Relaxed structures from a DFT study of gaseous TaCl5(NCMe); name: (acetonitrile)pentachlorotantalum

They can include metastable forms and fragments. An ion may have rearranged or come apart. Learned potentials proposed many of the starting structures.

The neutral form of TaCl5(NCMe) (2 C, 5 Cl, 3 H, 1 N and 1 Ta atoms, singlet), relaxed in ωB97X-D3(BJ):
12
pbc="F F F"
Ta 1.198 -0.194 1.726
Cl -0.235 1.445 2.542
Cl 2.282 -1.778 0.413
Cl -0.398 -1.795 2.269
Cl 2.435 1.47 0.673
Cl 2.485 -0.413 3.573
C -1.575 0.255 -2.271
C -0.751 0.125 -1.08
N -0.105 0.023 -0.147
H -2.152 1.178 -2.21
H -0.932 0.281 -3.152
H -2.252 -0.598 -2.335

The cation of TaCl5(NCMe) (2 C, 5 Cl, 3 H, 1 N and 1 Ta atoms, charge +1, doublet), relaxed in ωB97X-D3(BJ):
12
pbc="F F F"
Ta 0.938 -0.184 1.87
Cl -0.089 1.736 2.401
Cl 2.343 -1.607 0.468
Cl -0.552 -1.805 2.29
Cl 2.67 0.918 0.545
Cl 2.212 -0.408 3.684
C -1.51 0.273 -2.298
C -0.759 0.132 -1.064
N -0.168 0.021 -0.092
H -2.142 -0.606 -2.434
H -2.131 1.169 -2.237
H -0.813 0.361 -3.133

The anion of TaCl5(NCMe) (2 C, 5 Cl, 3 H, 1 N and 1 Ta atoms, charge -1, doublet), relaxed in ωB97X-D3(BJ):
12
pbc="F F F"
Ta 1.174 -0.15 1.675
Cl -0.261 1.479 2.751
Cl 2.502 -1.764 0.448
Cl -0.413 -1.85 2.162
Cl 2.334 1.613 0.582
Cl 2.533 -0.355 3.59
C -1.593 0.204 -2.272
C -0.763 0.114 -1.079
N -0.112 0.037 -0.145
H -0.959 0.173 -3.159
H -2.285 -0.638 -2.293
H -2.157 1.137 -2.259

The neutral form of TaCl4(NCMe) (2 C, 4 Cl, 3 H, 1 N and 1 Ta atoms, doublet), relaxed in ωB97X-D3(BJ):
11
pbc="F F F"
Ta 0.556 -2.107 0.489
Cl 1.114 -4.289 1.027
Cl 0.941 -1.173 2.565
Cl -1.625 -2.589 -0.074
Cl 2.337 -1.726 -0.92
C -0.673 2.45 -0.616
C -0.321 1.071 -0.314
N -0.047 -0.013 -0.077
H -0.641 3.042 0.299
H -1.679 2.48 -1.037
H 0.037 2.854 -1.34

The cation of TaCl4(NCMe) (2 C, 4 Cl, 3 H, 1 N and 1 Ta atoms, charge +1, singlet), relaxed in ωB97X-D3(BJ):
11
pbc="F F F"
Ta 0.176 -2.101 0.801
Cl 0.355 -4.181 1.585
Cl 0.526 -1.042 2.739
Cl -1.921 -2.27 0.044
Cl 1.856 -2.213 -0.671
C -0.203 2.429 -0.927
C -0.093 1.079 -0.408
N -0.006 0.014 0.001
H -1.176 2.55 -1.407
H 0.593 2.598 -1.655
H -0.107 3.138 -0.102

The anion of TaCl4(NCMe) (2 C, 4 Cl, 3 H, 1 N and 1 Ta atoms, charge -1, triplet), relaxed in ωB97X-D3(BJ):
11
pbc="F F F"
Ta 0.514 -2.011 0.456
Cl 1.084 -4.32 0.979
Cl -1.585 -2.588 -0.518
Cl 2.413 -1.702 -0.951
Cl 0.61 -1.312 2.734
C -0.626 2.452 -0.555
C -0.266 1.076 -0.243
N 0.015 -0.016 0.005
H 0.22 3.115 -0.361
H -1.47 2.768 0.062
H -0.907 2.537 -1.607
